Relaxed structures from a DFT study of N on O's site next to Sr on Hf's site in HfO2 (P21/c); at a 3-fold site of O

They can include metastable forms, forms that only their symmetry keeps from distorting, and reference structures, such as a clean host or a free molecule. Many lattices were held, and may come from another functional. Learned potentials proposed many of the starting structures, and made any amorphous part.

A supercell with the defect (31 Hf, 1 N, 63 O and 1 Sr atoms, charge +3), relaxed in r2SCAN:
96
Lattice="1.7293 0 -10.4475 9.3624 0 5.2101 -5.1136 -10.3633 0.0068" pbc="T T T"
Hf -2.63 -10.282 -8.831
O -0.801 -6.231 -8.794
O 4.319 -0.887 -8.601
O 0.995 -3.857 -7.967
O 1.116 -9.035 -7.855
O 1.581 -6.488 -7.699
O 1.505 -1.344 -7.724
O -1.7 -9.385 -7.123
O 3.343 -4.217 -7.092
Hf 4.995 -5.356 -6.766
Hf -0.017 -5.394 -6.733
Hf 5.067 -0.208 -6.735
Hf 2.155 -2.792 -6.303
Hf 7.294 -2.8 -6.316
Hf 2.235 -8.004 -6.238
O 3.887 -6.875 -6.017
O -1.243 -6.846 -5.95
O 3.826 -1.621 -5.97
O 5.675 -3.854 -5.36
O 0.606 -9.105 -5.293
O 0.628 -3.946 -5.349
O 5.75 -9.163 -5.2
O 1.105 -6.448 -5.127
O 6.133 -6.31 -5.13
O 6.219 -1.252 -5.135
O 1.08 -1.248 -5.137
O -2.195 -8.693 -4.372
O 2.94 -8.626 -4.381
O 8.018 -3.472 -4.435
O 2.928 -3.438 -4.434
Hf 4.723 -7.571 -4.165
Hf -0.469 -2.362 -4.156
Hf 9.715 -2.392 -4.186
Hf -0.469 -7.578 -4.137
Hf 4.637 -2.356 -4.149
Hf -3.425 -10.201 -3.774
Hf 1.766 -10.145 -3.73
Hf 1.829 -4.996 -3.736
Hf 6.821 -4.959 -3.729
O 8.6 -0.841 -3.466
O 3.508 -6.052 -3.433
O 3.48 -0.82 -3.302
O -1.798 -6.296 -3.13
O 0.219 -3.813 -2.757
O 0.147 -9.038 -2.686
O 5.265 -9.047 -2.671
O 5.295 -3.861 -2.727
O 0.686 -6.49 -2.556
O 5.808 -6.544 -2.524
O 5.876 -1.398 -2.527
O 0.746 -1.316 -2.488
O 2.417 -9.544 -1.776
O 7.632 -4.377 -1.85
O 2.492 -4.323 -1.813
Hf -0.742 -5.174 -1.658
Hf 4.219 -5.418 -1.544
Hf 4.476 -0.33 -1.516
Hf 9.271 -0.201 -1.541
O -2.582 -9.562 -1.338
Sr -3.347 -7.291 -1.291
Hf 1.306 -7.984 -1.105
Hf 6.414 -7.987 -1.083
Hf 6.478 -2.897 -1.092
Hf 1.416 -2.752 -1.076
O 3.005 -6.911 -0.822
O 8.172 -1.783 -0.836
O 3.141 -1.698 -0.788
N -3.022 -9.734 -0.176
O -0.269 -9.137 -0.068
O 4.832 -9.116 -0.13
O -0.069 -6.456 -0.059
O -0.182 -3.892 -0.13
O 4.883 -3.943 -0.112
O 5.348 -6.458 0.07
O 0.222 -1.325 0.118
O 5.473 -1.298 0.114
O -2.777 -8.774 0.636
O 1.979 -8.585 0.821
O 7.241 -3.549 0.831
O 2.119 -3.427 0.802
Hf 3.741 -7.562 1.081
Hf 3.831 -2.344 1.11
Hf -1.082 -7.559 1.301
Hf 5.939 -4.986 1.489
Hf 0.891 -4.867 1.506
Hf 0.958 -10.181 1.578
O 2.418 -6.095 1.768
O 7.801 -0.834 1.778
O 4.542 -9.051 2.459
O 4.666 -6.316 2.503
O 4.493 -3.778 2.495
O 4.928 -1.29 2.723
O 1.702 -9.495 3.45
O 6.684 -4.532 3.544
Hf 8.555 -0.163 3.724
O 7.318 -1.766 4.338

A supercell with the defect (31 Hf, 1 N, 63 O and 1 Sr atoms, charge +3), relaxed in HSE06:
96
Lattice="1.7293 0 -10.4475 9.3624 0 5.2101 -5.1136 -10.3633 0.0068" pbc="T T T"
Hf -2.641 -10.289 -8.822
O -0.804 -6.241 -8.785
O 4.308 -0.897 -8.587
O 1.008 -3.858 -7.976
O 1.125 -9.031 -7.86
O 1.57 -6.485 -7.695
O 1.494 -1.34 -7.717
O -1.698 -9.378 -7.134
O 3.356 -4.196 -7.112
Hf 4.985 -5.355 -6.764
Hf -0.021 -5.392 -6.73
Hf 5.058 -0.205 -6.736
Hf 2.16 -2.791 -6.303
Hf 7.294 -2.797 -6.319
Hf 2.238 -8.003 -6.236
O 3.874 -6.858 -5.998
O 3.817 -1.608 -5.957
O -1.25 -6.836 -5.938
O 0.639 -3.945 -5.36
O 5.683 -3.849 -5.369
O 0.613 -9.101 -5.297
O 5.746 -9.167 -5.189
O 1.094 -6.449 -5.123
O 6.124 -6.308 -5.126
O 1.07 -1.253 -5.131
O 6.207 -1.251 -5.13
O 2.941 -3.456 -4.456
O 8.026 -3.487 -4.455
O -2.19 -8.703 -4.384
O 2.945 -8.639 -4.397
Hf 4.721 -7.577 -4.165
Hf -0.477 -2.362 -4.157
Hf 4.633 -2.356 -4.153
Hf 9.708 -2.392 -4.19
Hf -0.475 -7.579 -4.137
Hf -3.426 -10.204 -3.782
Hf 1.769 -10.144 -3.732
Hf 1.835 -4.999 -3.737
Hf 6.823 -4.959 -3.731
O 8.59 -0.855 -3.451
O 3.496 -6.069 -3.416
O 3.475 -0.828 -3.29
O -1.804 -6.307 -3.116
O 0.224 -3.818 -2.767
O 0.155 -9.042 -2.689
O 5.267 -9.049 -2.665
O 5.306 -3.864 -2.735
O 0.679 -6.488 -2.555
O 5.799 -6.545 -2.522
O 5.87 -1.4 -2.523
O 0.74 -1.311 -2.482
O 7.642 -4.366 -1.867
O 2.425 -9.529 -1.792
O 2.502 -4.306 -1.833
Hf -0.741 -5.171 -1.665
Hf 4.214 -5.42 -1.547
Hf 4.482 -0.336 -1.516
Hf 9.264 -0.2 -1.54
O -2.57 -9.55 -1.314
Sr -3.369 -7.292 -1.296
Hf 1.307 -7.987 -1.104
Hf 6.416 -7.986 -1.082
Hf 6.483 -2.902 -1.093
Hf 1.424 -2.749 -1.079
O 2.989 -6.89 -0.802
O 8.161 -1.77 -0.82
O 3.139 -1.688 -0.776
N -3.001 -9.724 -0.168
O -0.256 -9.136 -0.07
O 4.841 -9.117 -0.134
O -0.085 -6.455 -0.06
O -0.166 -3.891 -0.142
O 4.897 -3.945 -0.12
O 5.337 -6.462 0.073
O 0.217 -1.326 0.125
O 5.466 -1.299 0.118
O -2.777 -8.782 0.633
O 1.994 -8.602 0.804
O 7.252 -3.566 0.809
O 2.133 -3.44 0.783
Hf 3.735 -7.557 1.08
Hf 3.827 -2.338 1.111
Hf -1.081 -7.548 1.309
Hf 5.941 -4.983 1.487
Hf 0.9 -4.859 1.505
Hf 0.963 -10.179 1.581
O 2.402 -6.109 1.791
O 7.789 -0.853 1.797
O 4.553 -9.052 2.45
O 4.657 -6.304 2.502
O 4.507 -3.769 2.484
O 4.918 -1.282 2.728
O 1.713 -9.476 3.434
O 6.698 -4.507 3.518
Hf 8.554 -0.158 3.729
O 7.308 -1.747 4.357

A supercell with the defect (31 Hf, 1 N, 63 O and 1 Sr atoms, charge +3), relaxed in PBEsol:
96
Lattice="1.7293 0 -10.4475 9.3624 0 5.2101 -5.1136 -10.3633 0.0068" pbc="T T T"
Hf -2.633 -10.282 -8.826
O -0.78 -6.206 -8.76
O 4.327 -0.879 -8.606
O 1.001 -3.857 -7.962
O 1.117 -9.032 -7.849
O 1.599 -6.486 -7.688
O 1.501 -1.352 -7.731
O -1.705 -9.402 -7.107
O 3.352 -4.218 -7.091
Hf 5.002 -5.36 -6.764
Hf -0.018 -5.403 -6.736
Hf 5.07 -0.213 -6.729
Hf 2.153 -2.802 -6.305
Hf 7.293 -2.805 -6.315
Hf 2.237 -8.008 -6.234
O 3.893 -6.876 -6.012
O 3.827 -1.629 -5.973
O -1.247 -6.85 -5.947
O 5.678 -3.86 -5.354
O 0.607 -9.106 -5.288
O 0.629 -3.948 -5.346
O 5.746 -9.168 -5.204
O 1.101 -6.45 -5.125
O 6.156 -6.321 -5.139
O 6.217 -1.254 -5.132
O 1.078 -1.25 -5.15
O -2.2 -8.69 -4.367
O 2.946 -8.627 -4.378
O 8.025 -3.474 -4.438
O 2.928 -3.437 -4.433
Hf 4.733 -7.567 -4.167
Hf -0.469 -2.36 -4.159
Hf 9.721 -2.389 -4.186
Hf -0.47 -7.575 -4.134
Hf 4.636 -2.351 -4.145
Hf -3.431 -10.204 -3.786
Hf 1.762 -10.14 -3.726
Hf 1.827 -4.995 -3.735
Hf 6.826 -4.958 -3.73
O 8.596 -0.841 -3.465
O 3.51 -6.052 -3.436
O 3.475 -0.812 -3.299
O -1.805 -6.3 -3.124
O 0.22 -3.815 -2.755
O 0.143 -9.038 -2.682
O 5.265 -9.044 -2.671
O 5.297 -3.861 -2.727
O 0.679 -6.494 -2.556
O 5.812 -6.546 -2.529
O 5.871 -1.398 -2.526
O 0.743 -1.324 -2.5
O 2.416 -9.546 -1.776
O 7.632 -4.375 -1.847
O 2.49 -4.335 -1.811
Hf -0.742 -5.176 -1.655
Hf 4.224 -5.424 -1.547
Hf 4.471 -0.329 -1.508
Hf 9.27 -0.208 -1.545
O -2.604 -9.605 -1.273
Sr -3.361 -7.336 -1.335
Hf 1.301 -7.988 -1.104
Hf 6.412 -7.994 -1.082
Hf 6.473 -2.901 -1.093
Hf 1.418 -2.759 -1.079
O 3.005 -6.915 -0.826
O 8.166 -1.781 -0.835
O 3.148 -1.718 -0.795
N -3.046 -9.705 -0.103
O -0.274 -9.131 -0.062
O 4.83 -9.118 -0.132
O -0.053 -6.446 -0.053
O -0.183 -3.889 -0.127
O 4.882 -3.944 -0.111
O 5.347 -6.458 0.065
O 0.228 -1.323 0.109
O 5.473 -1.294 0.117
O -2.793 -8.701 0.667
O 1.979 -8.583 0.82
O 7.242 -3.546 0.827
O 2.12 -3.423 0.803
Hf 3.74 -7.557 1.073
Hf 3.835 -2.342 1.108
Hf -1.071 -7.545 1.307
Hf 5.941 -4.98 1.489
Hf 0.894 -4.864 1.507
Hf 0.952 -10.175 1.58
O 2.42 -6.098 1.771
O 7.798 -0.832 1.778
O 4.554 -9.049 2.458
O 4.665 -6.314 2.493
O 4.494 -3.778 2.497
O 4.928 -1.291 2.725
O 1.705 -9.495 3.448
O 6.687 -4.522 3.535
Hf 8.556 -0.174 3.721
O 7.316 -1.761 4.342

A supercell with the defect (31 Hf, 1 N, 63 O and 1 Sr atoms, charge +3), relaxed in RPBE:
96
Lattice="1.7293 0 -10.4475 9.3624 0 5.2101 -5.1136 -10.3633 0.0068" pbc="T T T"
Hf -2.632 -10.28 -8.83
O -0.786 -6.211 -8.811
O 4.333 -0.868 -8.624
O 0.978 -3.858 -7.961
O 1.1 -9.038 -7.847
O 1.608 -6.493 -7.705
O 1.511 -1.356 -7.73
O -1.708 -9.401 -7.104
O 3.324 -4.254 -7.059
Hf 5.008 -5.366 -6.766
Hf -0.014 -5.399 -6.74
Hf 5.07 -0.215 -6.735
Hf 2.148 -2.799 -6.302
Hf 7.296 -2.808 -6.313
Hf 2.232 -8.009 -6.237
O 3.912 -6.915 -6.052
O -1.231 -6.867 -5.974
O 3.836 -1.646 -5.994
O 0.592 -9.114 -5.287
O 0.611 -3.953 -5.338
O 5.659 -3.869 -5.349
O 5.732 -9.168 -5.2
O 1.117 -6.446 -5.136
O 6.16 -6.33 -5.141
O 6.235 -1.256 -5.143
O 1.092 -1.24 -5.148
O -2.208 -8.672 -4.351
O 2.899 -3.402 -4.396
O 7.998 -3.444 -4.401
O 2.916 -8.589 -4.342
Hf 4.729 -7.573 -4.168
Hf -0.464 -2.357 -4.158
Hf 9.718 -2.393 -4.186
Hf -0.464 -7.575 -4.142
Hf 4.636 -2.357 -4.146
Hf -3.428 -10.194 -3.768
Hf 1.761 -10.145 -3.729
Hf 1.826 -4.996 -3.735
Hf 6.816 -4.965 -3.73
O 3.534 -6.016 -3.47
O 8.62 -0.807 -3.499
O 3.492 -0.799 -3.321
O -1.787 -6.274 -3.154
O 0.132 -9.027 -2.682
O 5.252 -9.043 -2.663
O 5.279 -3.858 -2.718
O 0.213 -3.801 -2.75
O 0.693 -6.491 -2.561
O 5.821 -6.55 -2.531
O 5.888 -1.402 -2.536
O 0.759 -1.321 -2.496
O 2.466 -4.363 -1.775
O 7.611 -4.406 -1.823
O 2.383 -9.587 -1.734
Hf -0.743 -5.168 -1.655
Hf 4.221 -5.422 -1.543
Hf 4.479 -0.324 -1.519
Hf 9.269 -0.204 -1.54
O -2.597 -9.548 -1.341
Sr -3.281 -7.249 -1.29
Hf 1.302 -7.979 -1.104
Hf 6.411 -7.991 -1.081
Hf 6.473 -2.9 -1.093
Hf 1.414 -2.753 -1.075
O 3.033 -6.958 -0.86
O 8.194 -1.82 -0.87
O 3.156 -1.719 -0.816
N -3.048 -9.715 -0.172
O -0.293 -9.136 -0.065
O 4.815 -9.117 -0.119
O -0.057 -6.45 -0.066
O -0.197 -3.892 -0.118
O 4.865 -3.944 -0.106
O 5.358 -6.453 0.067
O 0.23 -1.323 0.109
O 5.49 -1.294 0.109
O -2.811 -8.734 0.649
O 2.101 -3.399 0.832
O 1.937 -8.536 0.864
O 7.224 -3.523 0.867
Hf 3.745 -7.574 1.087
Hf 3.836 -2.347 1.108
Hf -1.077 -7.561 1.297
Hf 5.936 -4.988 1.488
Hf 0.888 -4.872 1.504
Hf 0.952 -10.182 1.576
O 2.453 -6.061 1.726
O 7.827 -0.787 1.734
O 4.534 -9.046 2.48
O 4.685 -6.344 2.509
O 4.479 -3.789 2.505
O 4.941 -1.303 2.716
O 1.676 -9.538 3.486
O 6.659 -4.582 3.594
Hf 8.559 -0.163 3.722
O 7.342 -1.81 4.295
